Relaxed surfaces of Ta4GaC2 (Cmcm)

Miller indices refer to the conventional cell with roughly a = 3.3 Å, b = 10.6 Å, c = 11.2 Å. A slab's termination, or an adsorbate's site, needn't be the most stable one. Unless it was free, the lattice is the bulk crystal's, which may come from another functional.

A (130) slab with Cl added as an adsorbate (C12ClGa6Ta24), relaxed in RPBE with the first 22 atoms held:
43
Lattice="7.2777 0 0 0 11.2185 0 0 0 21.2645" pbc="T T F"
Ga 6.97 8.414 5.91
Ta 2.26 8.414 6.548
Ta 4.823 6.863 6.688
Ta 4.823 9.965 6.688
C 2.698 6.296 6.77
C 2.698 10.532 6.77
C 5.608 0.711 7.059
Ga 1.351 2.805 7.092
C 5.608 4.899 7.059
Ta 0.486 5.694 7.149
Ta 0.486 11.134 7.149
Ta 3.509 1.217 7.491
Ta 6.035 2.805 7.515
Ta 3.509 4.393 7.491
Ta 0.037 8.414 8.73
Ga 4.737 8.414 8.76
Ta 2.619 6.88 9.023
Ta 2.619 9.948 9.023
C 0.473 6.323 9.191
C 0.473 10.504 9.191
Ta 5.572 0 9.382
Ta 5.572 5.609 9.382
C 3.381 0.713 9.57
C 3.381 4.896 9.57
Ta 1.232 1.278 9.737
Ta 1.232 4.331 9.737
Ta 3.827 2.805 9.991
Ga 6.399 2.805 10.066
Ta 0.344 6.825 11.269
Ta 5.093 8.414 11.253
Ta 0.344 10.003 11.269
Ta 3.368 0.128 11.615
Ta 3.368 5.48 11.615
C 5.519 6.317 11.691
Ga 2.499 8.414 11.662
C 5.519 10.511 11.691
C 1.167 0.663 11.968
C 1.168 4.946 11.968
Ta 6.3 1.219 12.158
Ta 1.542 2.805 12.221
Ta 6.3 4.39 12.158
Ga 4.08 2.805 12.753
Cl 7.155 2.805 14.15

A (130) slab with Cl added as an adsorbate (C12ClGa6Ta24), relaxed in RPBE with the first 22 atoms held:
43
Lattice="7.2777 0 0 0 11.2185 0 0 0 21.2645" pbc="T T F"
Ga 6.97 8.414 5.91
Ta 2.26 8.414 6.548
Ta 4.823 6.863 6.688
Ta 4.823 9.965 6.688
C 2.698 6.296 6.77
C 2.698 10.532 6.77
C 5.608 0.711 7.059
Ga 1.351 2.805 7.092
C 5.608 4.899 7.059
Ta 0.486 5.694 7.149
Ta 0.486 11.134 7.149
Ta 3.509 1.217 7.491
Ta 6.035 2.805 7.515
Ta 3.509 4.393 7.491
Ta 0.037 8.414 8.73
Ga 4.737 8.414 8.76
Ta 2.619 6.88 9.023
Ta 2.619 9.948 9.023
C 0.473 6.323 9.191
C 0.473 10.504 9.191
Ta 5.572 0 9.382
Ta 5.572 5.609 9.382
C 3.376 0.706 9.572
C 3.406 4.883 9.571
Ta 1.222 1.281 9.714
Ta 1.258 4.334 9.718
Ta 3.834 2.781 10.007
Ga 6.406 2.898 10.098
Ta 5.101 8.374 11.246
Ta 0.352 6.802 11.257
Ta 0.354 9.975 11.267
Ta 3.362 0.064 11.608
Ta 3.38 5.511 11.597
C 5.548 6.278 11.681
Ga 2.508 8.387 11.673
C 5.53 10.464 11.71
C 1.156 0.667 11.971
Ta 6.305 1.201 12.04
C 1.193 4.917 11.959
Ta 1.594 2.791 12.153
Ta 6.366 4.425 12.456
Ga 4.149 2.68 12.81
Cl 6.441 4.741 14.765
